Relaxed structures from a DFT study of As on Si's site next to interstitial Si in Si (Fd-3m)

They can include metastable forms and reference structures, such as a clean host or a free molecule. Learned potentials proposed many of the starting structures, and made any amorphous part.

A periodic cell (AsSi256, charge +3), relaxed in HSE06:
257
Lattice="-10.8781 10.8781 10.8781 10.8781 -10.8781 10.8781 10.8781 10.8781 -10.8781" pbc="T T T"
Si 9.518 9.52 -9.517
Si 10.879 8.162 -8.161
Si 8.158 10.878 -8.159
Si 9.523 6.806 -6.795
Si 6.799 9.522 -6.798
Si 6.799 14.945 -6.8
Si 10.879 5.441 -5.441
Si 16.313 5.441 -5.44
Si 8.156 8.161 -5.442
Si 13.594 8.157 -5.445
Si 5.438 10.877 -5.439
Si 10.876 10.876 -5.442
Si 8.159 13.591 -5.438
Si 5.447 16.301 -5.433
Si 4.088 4.094 -4.065
Si 9.527 4.091 -4.068
Si 14.96 4.078 -4.08
Si 6.801 6.804 -4.077
Si 12.239 6.8 -4.082
Si 4.079 9.519 -4.08
Si 9.514 9.521 -4.084
Si 6.796 12.237 -4.08
Si 4.076 14.951 -4.076
Si 5.431 2.723 -2.705
Si 10.879 2.718 -2.718
Si 16.313 2.719 -2.718
Si 2.712 5.446 -2.712
Si 8.154 5.441 -2.718
Si 13.59 5.432 -2.727
Si 5.435 8.159 -2.721
Si 10.865 8.151 -2.732
Si 2.721 10.88 -2.721
Si 8.153 10.874 -2.723
Si 5.44 13.594 -2.718
Si 2.724 16.318 -2.721
Si 9.523 1.364 -1.353
Si 14.957 1.359 -1.36
Si 20.392 1.357 -1.355
Si 1.361 4.078 -1.357
Si 6.801 4.082 -1.355
Si 12.239 4.077 -1.359
Si 17.68 4.074 -1.362
Si 4.081 6.8 -1.359
Si 9.514 6.8 -1.359
Si 14.966 6.784 -1.375
Si 1.366 9.513 -1.364
Si 6.793 9.519 -1.362
Si 12.221 9.525 -1.384
Si 4.078 12.237 -1.36
Si 9.505 12.245 -1.368
Si 1.364 14.959 -1.361
Si 6.793 14.953 -1.355
Si 4.076 17.673 -1.353
Si 1.356 20.394 -1.352
Si 4.079 1.361 -1.347
Si 13.538 8.108 -0.051
Si -0.002 0.002 0.003
Si 5.439 0.001 0.008
Si 10.879 -0.002 0.003
Si 16.316 0.001 0
Si 2.716 2.721 0.006
Si 8.156 2.717 0.002
Si 13.594 2.713 -0.002
Si 19.034 2.717 0.002
Si 0.001 5.437 0.002
Si 5.435 5.438 0.001
Si 10.865 5.427 -0.008
Si 16.309 5.425 -0.004
Si 2.723 8.159 0
Si 8.145 8.153 -0.006
Si 0.016 10.883 -0.004
Si 5.436 10.877 -0.002
Si 10.848 10.856 -0.018
Si 2.724 13.601 -0.003
Si 8.152 13.594 0.003
Si 0.019 16.336 -0.009
Si 4.08 -1.358 1.363
Si 9.518 -1.358 1.361
Si 14.959 -1.356 1.361
Si 1.359 1.358 1.361
Si 6.799 1.361 1.363
Si 12.237 1.358 1.361
Si 17.677 1.357 1.359
Si -1.355 4.072 1.356
Si 4.079 4.079 1.36
Si 9.514 4.075 1.362
Si 14.957 4.067 1.359
Si 1.366 6.795 1.354
Si 6.793 6.797 1.36
Si 12.221 6.775 1.366
Si 4.081 9.517 1.358
Si 9.492 9.517 1.358
Si 1.371 12.238 1.36
Si 6.79 12.239 1.359
Si -1.327 14.99 1.374
Si 4.078 14.958 1.361
Si 1.368 17.686 1.363
Si 5.438 -2.72 2.72
Si 10.876 -2.716 2.722
Si 16.318 -2.712 2.721
Si 2.719 0 2.719
Si 8.158 0 2.719
Si 13.597 0 2.719
Si 0.001 2.716 2.722
Si 5.438 2.72 2.719
Si 10.876 2.717 2.717
Si 16.318 2.712 2.718
Si -2.715 5.423 2.725
Si 2.721 5.438 2.721
Si 8.153 5.436 2.715
Si 13.593 5.422 2.712
Si 10.848 8.141 2.697
Si 0.016 8.155 2.725
Si 5.436 8.157 2.719
Si -2.642 10.878 2.719
Si 2.727 10.878 2.719
Si 8.142 10.878 2.719
Si 0.016 13.602 2.714
Si 5.436 13.599 2.72
Si -2.715 16.334 2.713
Si 2.721 16.319 2.718
Si 4.079 -4.079 4.078
Si 9.514 -4.074 4.076
Si 14.957 -4.066 4.08
Si 1.359 -1.358 4.078
Si 6.799 -1.36 4.076
Si 12.237 -1.358 4.078
Si -1.36 1.358 4.078
Si 4.08 1.358 4.075
Si 9.518 1.359 4.078
Si 14.959 1.356 4.078
Si 1.368 4.07 4.076
Si 6.796 4.079 4.078
Si 12.234 4.072 4.082
Si -1.327 6.766 4.065
Si 4.078 6.798 4.078
Si 9.505 6.791 4.086
Si 14.936 6.769 4.102
Si 1.371 9.519 4.079
Si 6.79 9.518 4.08
Si 12.157 9.464 4.133
Si 4.081 12.239 4.08
Si 9.492 12.24 4.081
Si -1.339 12.269 4.11
Si -4.06 14.984 4.099
Si 1.366 14.962 4.085
Si 6.793 14.96 4.079
Si -4.001 9.421 4.177
Si 10.865 -5.427 5.447
Si 16.309 -5.425 5.443
Si 8.156 -2.717 5.437
Si 13.594 -2.713 5.441
Si 5.439 -0.001 5.431
Si 10.879 0.002 5.436
Si 2.725 2.715 5.436
Si 8.159 2.721 5.432
Si 13.603 2.717 5.434
Si 0.019 5.42 5.448
Si 5.44 5.441 5.435
Si 10.876 5.436 5.434
Si 2.724 8.156 5.442
Si 8.152 8.162 5.436
Si 0.016 10.873 5.443
Si 5.436 10.879 5.441
Si 2.722 13.598 5.439
Si 8.145 13.604 5.445
Si -2.616 8.07 5.527
Si 13.594 8.146 5.451
Si -5.434 10.865 5.505
Si 10.848 10.901 5.456
Si -2.717 13.613 5.454
Si 9.514 -6.8 6.798
Si 6.801 -4.082 6.793
Si 12.239 -4.076 6.797
Si 4.079 -1.361 6.786
Si 9.523 -1.364 6.792
Si 1.356 1.363 6.791
Si 6.799 1.359 6.787
Si 12.246 1.356 6.79
Si -1.362 4.074 6.797
Si 4.076 4.083 6.792
Si 9.516 4.077 6.794
Si -4.088 6.774 6.824
Si 1.364 6.798 6.8
Si 6.793 6.804 6.794
Si 12.222 6.79 6.808
Si -6.82 9.496 6.829
Si -1.327 9.533 6.831
Si 4.078 9.52 6.799
Si 9.505 9.512 6.807
Si 1.366 12.244 6.803
Si 6.793 12.237 6.801
Si -4.06 12.258 6.825
Si 5.431 -2.723 8.144
Si 2.715 -0.007 8.141
Si 8.164 0.006 8.142
Si 5.447 2.726 8.142
Si 10.897 2.728 8.14
Si 8.168 5.454 8.144
Si 10.865 -8.151 8.171
Si 8.154 -5.441 8.157
Si 10.879 -2.718 8.156
Si -0.002 2.715 8.155
Si -2.711 5.424 8.173
Si 2.724 5.438 8.16
Si -5.431 8.152 8.175
Si 0.019 8.15 8.177
Si 5.44 8.162 8.157
Si 10.876 8.163 8.162
Si -8.163 10.885 8.176
Si -2.715 10.872 8.175
Si 2.721 10.877 8.16
Si 8.153 10.883 8.162
Si 9.527 -4.091 9.507
Si 6.818 -1.38 9.492
Si 9.552 1.346 9.486
Si 4.058 1.383 9.488
Si 1.344 4.088 9.509
Si 6.79 4.104 9.493
Si -1.362 6.801 9.523
Si 4.076 6.806 9.515
Si 9.516 6.804 9.52
Si -4.079 9.519 9.53
Si 1.368 9.522 9.527
Si 6.796 9.52 9.519
Si 5.444 0.014 10.812
Si 8.262 2.808 10.79
Si 8.161 -2.735 10.863
Si 2.716 2.732 10.866
Si -5.439 5.438 10.882
Si -0.002 5.443 10.883
Si 5.447 5.456 10.872
Si -8.153 8.164 10.881
Si -2.719 8.157 10.885
Si 2.725 8.161 10.883
Si 8.159 8.166 10.877
Si 6.877 1.458 12.14
Si 6.818 -4.106 12.218
Si 4.067 -1.422 12.176
Si 9.54 -1.391 12.207
Si 1.279 1.414 12.184
Si -1.373 4.088 12.231
Si 4.058 4.11 12.215
Si -4.083 6.799 12.239
Si 1.356 6.807 12.235
Si 6.799 6.811 12.239
Si 5.444 -2.785 13.611
As 2.641 0 13.598
Si 5.631 0 13.598
Si -0.03 2.737 13.62
Si 5.445 2.786 13.584
Si -2.726 5.442 13.602
Si 2.715 5.457 13.605
Si 4.067 1.422 15.02
Si 1.343 4.104 14.951
Si 2.659 2.771 16.368
Si 1.343 1.353 17.701

A periodic cell (AsSi256, charge +1), relaxed in HSE06:
257
Lattice="-10.8781 10.8781 10.8781 10.8781 -10.8781 10.8781 10.8781 10.8781 -10.8781" pbc="T T T"
Si 10.876 10.878 -10.875
Si 10.879 8.161 -8.159
Si 9.522 6.802 -6.799
Si 9.516 12.235 -6.805
Si 5.439 5.443 -5.438
Si 10.882 5.443 -5.439
Si 8.152 8.156 -5.449
Si 10.875 10.877 -5.446
Si 8.154 13.593 -5.447
Si 5.446 16.303 -5.432
Si 4.091 4.09 -4.062
Si 9.529 4.088 -4.075
Si 14.959 4.079 -4.079
Si 6.799 6.801 -4.079
Si 12.24 6.801 -4.082
Si 9.506 9.52 -4.095
Si 6.757 12.24 -4.121
Si 8.092 10.869 -2.785
Si 5.449 2.723 -2.702
Si 10.883 2.72 -2.717
Si 2.719 5.443 -2.711
Si 8.158 5.44 -2.72
Si 13.596 5.44 -2.721
Si 5.429 8.156 -2.726
Si 10.863 8.157 -2.736
Si 5.431 13.593 -2.723
Si 2.725 16.285 -2.685
Si 9.398 12.287 -1.48
Si 20.395 1.358 -1.357
Si 1.363 4.081 -1.354
Si 12.243 4.079 -1.361
Si 17.675 4.077 -1.363
Si 4.078 6.802 -1.355
Si 9.516 6.8 -1.361
Si 6.782 9.52 -1.372
Si 12.194 9.554 -1.389
Si 4.073 12.235 -1.361
Si 6.778 14.972 -1.368
Si 1.357 20.395 -1.352
Si 4.087 1.362 -1.349
Si 9.545 1.365 -1.333
Si 6.803 4.088 -1.349
Si 1.356 14.937 -1.339
Si 10.731 10.95 -0.147
Si 5.444 -0.001 0.007
Si 10.891 -0.003 0.014
Si 2.721 2.719 0.005
Si 8.16 2.72 0.006
Si 13.598 2.717 -0.001
Si 19.035 2.719 0
Si 0.003 5.439 0.003
Si 5.438 5.443 0.005
Si 10.872 5.43 -0.005
Si 2.718 8.161 0.002
Si 8.141 8.157 -0.014
Si 13.543 8.18 -0.009
Si 0.002 10.878 -0.002
Si 5.431 10.877 -0.003
Si 2.719 13.585 0.012
Si 8.128 13.613 -0.013
Si 0.002 16.317 0.003
Si 5.43 16.324 0.003
Si 9.488 9.555 1.316
Si 4.081 -1.361 1.362
Si 9.52 -1.36 1.364
Si 1.367 1.352 1.361
Si 6.801 1.361 1.365
Si 12.242 1.361 1.364
Si 17.676 1.357 1.357
Si -1.34 4.059 1.357
Si 4.081 4.08 1.362
Si 9.517 4.079 1.365
Si 14.961 4.075 1.353
Si 1.362 6.799 1.36
Si 6.795 6.802 1.363
Si 12.238 6.776 1.36
Si -1.353 9.517 1.358
Si 4.077 9.519 1.362
Si 1.36 12.23 1.368
Si 6.784 12.246 1.352
Si -1.354 14.959 1.364
Si 4.075 14.958 1.361
Si 1.36 17.677 1.363
Si 5.438 -2.719 2.722
Si 10.876 -2.722 2.721
Si 2.724 -0.003 2.721
Si 8.159 -0.002 2.722
Si 13.592 -0.004 2.715
Si 19.034 -0.002 2.717
Si 0.012 2.707 2.72
Si 5.44 2.721 2.721
Si 10.876 2.717 2.721
Si 16.316 2.716 2.715
Si -2.686 5.407 2.726
Si 2.721 5.439 2.719
Si 8.157 5.441 2.719
Si 13.598 5.42 2.72
Si 0.005 8.16 2.719
Si 5.435 8.158 2.72
Si 10.869 8.181 2.664
Si -2.702 10.875 2.728
Si 2.72 10.875 2.725
Si 8.138 10.882 2.711
Si 0.004 13.597 2.722
Si 5.433 13.601 2.721
Si -2.712 16.321 2.72
Si 2.718 16.317 2.721
Si 4.079 -4.08 4.079
Si 14.956 -4.079 4.079
Si 1.361 -1.36 4.078
Si 6.798 -1.36 4.08
Si 12.234 -1.362 4.079
Si 17.67 -1.361 4.072
Si 4.08 1.361 4.078
Si 9.517 1.357 4.081
Si 14.942 1.361 4.065
Si 1.36 4.08 4.075
Si 6.799 4.08 4.081
Si 12.23 4.075 4.084
Si 17.679 4.072 4.074
Si -1.354 6.802 4.075
Si 4.078 6.798 4.08
Si 9.512 6.807 4.08
Si 14.96 6.771 4.082
Si -4.059 9.529 4.098
Si 1.362 9.517 4.082
Si 6.792 9.518 4.079
Si -1.35 12.24 4.087
Si 4.078 12.239 4.081
Si 9.499 12.239 4.07
Si -4.063 14.968 4.092
Si 1.361 14.958 4.081
Si 6.795 14.958 4.08
Si 12.16 9.389 4.251
Si 5.437 -5.438 5.441
Si 2.72 -2.72 5.436
Si 8.158 -2.72 5.438
Si 13.593 -2.723 5.436
Si 5.439 0.001 5.438
Si 10.875 -0.002 5.44
Si 16.29 -0.004 5.413
Si 2.721 2.723 5.434
Si 8.157 2.717 5.439
Si 13.592 2.716 5.439
Si 0.003 5.446 5.43
Si 5.441 5.44 5.438
Si 10.874 5.439 5.439
Si -2.706 8.158 5.449
Si 2.721 8.159 5.439
Si 8.154 8.161 5.438
Si 0.007 10.877 5.445
Si 5.437 10.879 5.439
Si -2.703 13.602 5.45
Si 2.72 13.599 5.441
Si 8.152 13.599 5.443
Si 13.627 8.077 5.529
Si -5.348 10.908 5.531
Si 9.517 -6.8 6.799
Si 6.8 -4.079 6.798
Si 12.239 -4.085 6.795
Si 4.078 -1.36 6.793
Si 9.518 -1.364 6.8
Si 14.949 -1.361 6.793
Si 1.351 1.367 6.785
Si 6.799 1.356 6.798
Si 12.234 1.357 6.799
Si -1.369 4.094 6.778
Si 4.079 4.08 6.796
Si 9.515 4.077 6.797
Si 14.951 4.072 6.801
Si -4.08 6.802 6.799
Si 1.361 6.801 6.794
Si 6.798 6.8 6.801
Si -6.781 9.529 6.819
Si -1.347 9.518 6.809
Si 4.079 9.518 6.799
Si 9.52 9.508 6.803
Si 1.364 12.239 6.802
Si 6.797 12.234 6.8
Si 12.227 6.745 6.854
Si -4.004 12.256 6.875
Si 2.71 0.003 8.139
Si -0.014 2.735 8.129
Si 2.719 5.443 8.149
Si 10.873 -8.15 8.17
Si 8.157 -5.439 8.159
Si 5.437 -2.717 8.155
Si 10.881 -2.723 8.155
Si 8.159 -0.001 8.161
Si 13.594 -0.002 8.156
Si 5.442 2.721 8.153
Si 10.877 2.719 8.157
Si -2.723 5.442 8.156
Si 8.158 5.439 8.158
Si -5.43 8.158 8.173
Si 0.007 8.155 8.163
Si 5.438 8.158 8.158
Si 10.879 8.153 8.17
Si -8.151 10.875 8.177
Si -2.675 10.871 8.204
Si 2.721 10.877 8.16
Si 8.16 10.877 8.16
Si 5.438 13.595 8.158
Si 4.08 -4.072 9.512
Si 9.524 -4.082 9.514
Si 6.802 -1.37 9.52
Si 12.238 -1.362 9.517
Si 4.069 1.361 9.5
Si 9.52 1.358 9.517
Si 1.348 4.088 9.499
Si 6.798 4.079 9.518
Si -6.804 6.802 9.525
Si -1.362 6.799 9.517
Si 4.076 6.798 9.515
Si 9.513 6.796 9.525
Si -4.07 9.518 9.532
Si 1.363 9.518 9.521
Si 6.799 9.514 9.518
Si 4.08 12.235 9.518
Si 2.722 2.734 10.845
Si 5.438 -5.44 10.874
Si 8.17 -2.725 10.879
Si 5.464 0.044 10.865
Si 8.169 2.728 10.874
Si -0.003 5.439 10.876
Si 5.436 5.438 10.873
Si -8.16 8.16 10.884
Si -2.716 8.155 10.886
Si 2.72 8.156 10.877
Si 8.154 8.155 10.882
Si 5.439 10.876 10.876
Si 1.196 1.456 12.077
Si 6.854 -4.133 12.228
Si 4.25 -1.49 12.16
Si 6.827 1.367 12.248
Si -1.381 4.089 12.227
Si 4.066 4.083 12.232
Si -4.085 6.801 12.24
Si 1.355 6.8 12.234
Si 6.795 6.793 12.24
Si 4.078 9.516 12.235
Si 9.516 9.516 12.238
Si 1.743 -0.738 12.623
Si 5.528 -2.802 13.628
Si -0.035 2.735 13.601
Si 5.469 2.754 13.573
Si -2.731 5.443 13.598
Si 2.716 5.444 13.595
Si 5.435 8.156 13.593
As 3.443 -0.582 14.322
Si 1.353 4.083 14.945
Si -1.364 6.798 14.955
Si 4.229 1.502 15.108
Si -0.014 0.044 16.343
Si 2.693 2.754 16.348
Si -0.006 5.438 16.315
Si 1.369 1.367 17.707

A periodic cell (AsSi256, charge +3), relaxed in DD-r2SCAN (8.5% exact exchange):
257
Lattice="-10.8755 10.8755 10.8755 10.8755 -10.8755 10.8755 10.8755 10.8755 -10.8755" pbc="T T T"
Si 9.514 9.518 -9.514
Si 10.875 8.16 -8.158
Si 8.155 10.876 -8.156
Si 9.519 6.804 -6.793
Si 6.796 9.519 -6.796
Si 9.514 12.233 -6.798
Si 6.796 14.942 -6.798
Si 10.875 5.44 -5.439
Si 16.307 5.439 -5.438
Si 8.152 8.159 -5.439
Si 13.589 8.155 -5.443
Si 10.872 10.873 -5.44
Si 8.156 13.588 -5.436
Si 5.444 16.297 -5.431
Si 4.085 4.091 -4.065
Si 9.524 4.09 -4.066
Si 14.954 4.078 -4.078
Si 6.798 6.802 -4.075
Si 12.234 6.799 -4.08
Si 4.076 9.517 -4.078
Si 9.51 9.519 -4.082
Si 6.792 12.234 -4.079
Si 4.074 14.947 -4.074
Si 5.428 2.722 -2.705
Si 10.875 2.717 -2.716
Si 16.307 2.718 -2.717
Si 2.71 5.444 -2.712
Si 8.151 5.44 -2.716
Si 13.586 5.432 -2.725
Si 10.862 8.149 -2.729
Si 5.432 8.157 -2.72
Si 2.719 10.877 -2.72
Si 8.149 10.871 -2.722
Si 5.437 13.591 -2.717
Si 2.722 16.315 -2.72
Si 9.519 1.363 -1.352
Si 14.952 1.359 -1.359
Si 20.386 1.357 -1.355
Si 1.359 4.077 -1.357
Si 6.798 4.081 -1.354
Si 12.234 4.076 -1.357
Si 17.674 4.073 -1.361
Si 4.079 6.797 -1.359
Si 9.51 6.798 -1.358
Si 14.96 6.785 -1.372
Si 1.364 9.51 -1.363
Si 6.79 9.516 -1.361
Si 12.218 9.522 -1.381
Si 4.076 12.234 -1.36
Si 9.501 12.242 -1.367
Si 6.79 14.95 -1.355
Si 1.362 14.955 -1.36
Si 4.074 17.669 -1.352
Si 1.354 20.389 -1.352
Si 4.077 1.361 -1.347
Si -0.003 0.002 0.003
Si 5.437 0.001 0.008
Si 10.875 -0.002 0.004
Si 16.31 0.001 0
Si 2.714 2.72 0.006
Si 8.152 2.717 0.003
Si 13.589 2.713 -0.001
Si 19.028 2.717 0.003
Si -0.001 5.435 0.002
Si 5.432 5.436 0.001
Si 10.862 5.427 -0.007
Si 16.303 5.424 -0.003
Si 13.537 8.111 -0.045
Si 2.72 8.156 0
Si 8.142 8.151 -0.005
Si 0.014 10.881 -0.004
Si 5.433 10.875 -0.001
Si 10.843 10.853 -0.017
Si 2.722 13.597 -0.002
Si 8.148 13.591 0.003
Si 0.016 16.332 -0.008
Si 5.436 16.312 0.004
Si 4.078 -1.358 1.364
Si 9.514 -1.358 1.361
Si 14.953 -1.356 1.362
Si 1.357 1.358 1.361
Si 6.796 1.36 1.363
Si 12.233 1.358 1.362
Si 17.672 1.356 1.359
Si -1.356 4.071 1.356
Si 4.076 4.078 1.361
Si 9.51 4.074 1.363
Si 14.952 4.066 1.359
Si 1.364 6.793 1.354
Si 6.79 6.795 1.36
Si 12.218 6.775 1.366
Si 4.078 9.515 1.359
Si 9.488 9.515 1.358
Si 1.368 12.235 1.36
Si 6.786 12.236 1.359
Si -1.329 14.985 1.373
Si 4.076 14.954 1.361
Si 1.366 17.681 1.364
Si 5.435 -2.719 2.72
Si 10.872 -2.716 2.722
Si 16.312 -2.711 2.721
Si 2.716 0 2.719
Si 8.155 0 2.719
Si 13.592 0 2.719
Si -0.001 2.715 2.722
Si 5.435 2.719 2.719
Si 10.872 2.716 2.717
Si 16.312 2.711 2.718
Si -2.715 5.421 2.725
Si 2.718 5.437 2.721
Si 8.149 5.434 2.715
Si 13.588 5.421 2.712
Si 10.843 8.139 2.697
Si 0.014 8.152 2.725
Si 5.433 8.155 2.718
Si -2.644 10.876 2.719
Si 2.725 10.876 2.719
Si 8.138 10.876 2.719
Si 0.014 13.599 2.714
Si 5.433 13.596 2.72
Si -2.715 16.33 2.713
Si 2.719 16.315 2.718
Si 4.076 -4.078 4.078
Si 9.51 -4.074 4.076
Si 14.952 -4.066 4.08
Si 1.357 -1.358 4.077
Si 6.796 -1.36 4.076
Si 12.233 -1.358 4.077
Si 4.078 1.358 4.075
Si 9.514 1.358 4.077
Si 14.953 1.356 4.077
Si 1.366 4.07 4.075
Si 6.792 4.078 4.078
Si 12.23 4.071 4.082
Si -1.329 6.766 4.065
Si 4.076 6.797 4.078
Si 9.501 6.789 4.086
Si 14.931 6.767 4.101
Si 1.368 9.517 4.078
Si 6.786 9.515 4.08
Si 12.15 9.461 4.134
Si 4.078 12.236 4.08
Si 9.488 12.236 4.08
Si -1.34 12.265 4.109
Si -4.061 14.98 4.099
Si 1.364 14.958 4.085
Si 6.79 14.956 4.078
Si -4.006 9.423 4.172
Si 10.862 -5.427 5.445
Si 16.303 -5.424 5.442
Si 8.152 -2.717 5.436
Si 13.589 -2.713 5.44
Si 5.436 -0.001 5.431
Si 10.875 0.002 5.435
Si 16.31 -0.001 5.438
Si 2.722 2.714 5.436
Si 8.156 2.72 5.431
Si 13.598 2.716 5.433
Si 0.016 5.42 5.447
Si 5.437 5.439 5.435
Si 10.871 5.434 5.434
Si 2.722 8.154 5.441
Si 8.148 8.16 5.435
Si 0.014 10.87 5.442
Si 5.433 10.876 5.44
Si 2.72 13.595 5.439
Si 8.142 13.6 5.444
Si -2.62 8.072 5.523
Si 13.589 8.145 5.45
Si -5.433 10.862 5.505
Si 10.843 10.898 5.456
Si -2.717 13.61 5.453
Si 9.51 -6.798 6.797
Si 6.798 -4.081 6.793
Si 12.234 -4.076 6.796
Si 4.077 -1.361 6.785
Si 9.519 -1.363 6.79
Si 1.354 1.362 6.79
Si 6.796 1.358 6.786
Si 12.241 1.356 6.789
Si -1.363 4.073 6.795
Si 4.074 4.082 6.791
Si 9.512 4.076 6.793
Si -4.089 6.774 6.821
Si 1.362 6.796 6.799
Si 6.79 6.802 6.793
Si 12.217 6.788 6.806
Si -6.82 9.494 6.827
Si -1.329 9.53 6.829
Si 4.076 9.517 6.798
Si 9.501 9.509 6.806
Si 1.364 12.241 6.802
Si 6.79 12.235 6.8
Si -4.061 12.255 6.824
Si 5.428 -2.722 8.143
Si 2.713 -0.007 8.141
Si 8.161 0.006 8.141
Si 5.444 2.725 8.141
Si 10.892 2.728 8.139
Si 8.164 5.452 8.143
Si 10.862 -8.149 8.168
Si 8.151 -5.44 8.155
Si 10.875 -2.717 8.155
Si -0.004 2.714 8.154
Si -2.712 5.424 8.171
Si 2.722 5.437 8.158
Si 0.016 8.148 8.175
Si -5.431 8.15 8.173
Si 5.437 8.16 8.156
Si 10.871 8.161 8.161
Si -8.163 10.883 8.174
Si -2.715 10.87 8.174
Si 2.719 10.874 8.158
Si 8.149 10.88 8.16
Si 9.524 -4.09 9.505
Si 6.815 -1.379 9.49
Si 9.547 1.346 9.485
Si 4.056 1.382 9.487
Si 1.342 4.087 9.508
Si 6.787 4.102 9.493
Si -1.363 6.799 9.521
Si 4.074 6.804 9.513
Si 9.512 6.802 9.519
Si -4.08 9.517 9.528
Si 1.366 9.52 9.525
Si 6.792 9.517 9.517
Si 5.443 0.014 10.81
Si 8.255 2.804 10.791
Si 8.158 -2.734 10.861
Si 2.713 2.731 10.864
Si -0.004 5.441 10.881
Si 5.444 5.454 10.87
Si -8.153 8.162 10.879
Si -2.72 8.155 10.883
Si 2.722 8.159 10.881
Si 8.156 8.163 10.875
Si 6.87 1.453 12.142
Si 6.815 -4.105 12.216
Si 4.071 -1.415 12.18
Si 9.535 -1.39 12.205
Si 1.274 1.414 12.181
Si -1.375 4.087 12.228
Si 4.056 4.108 12.213
Si -4.083 6.798 12.237
Si 1.354 6.804 12.233
Si 6.796 6.809 12.236
Si 5.442 -2.785 13.609
As 2.632 0 13.595
Si 5.627 0 13.595
Si -0.032 2.737 13.617
Si 5.443 2.785 13.581
Si -2.727 5.441 13.599
Si 2.713 5.454 13.602
Si 1.342 4.1 14.948
Si 4.071 1.415 15.01
Si 2.662 2.765 16.36
Si 1.342 1.353 17.695
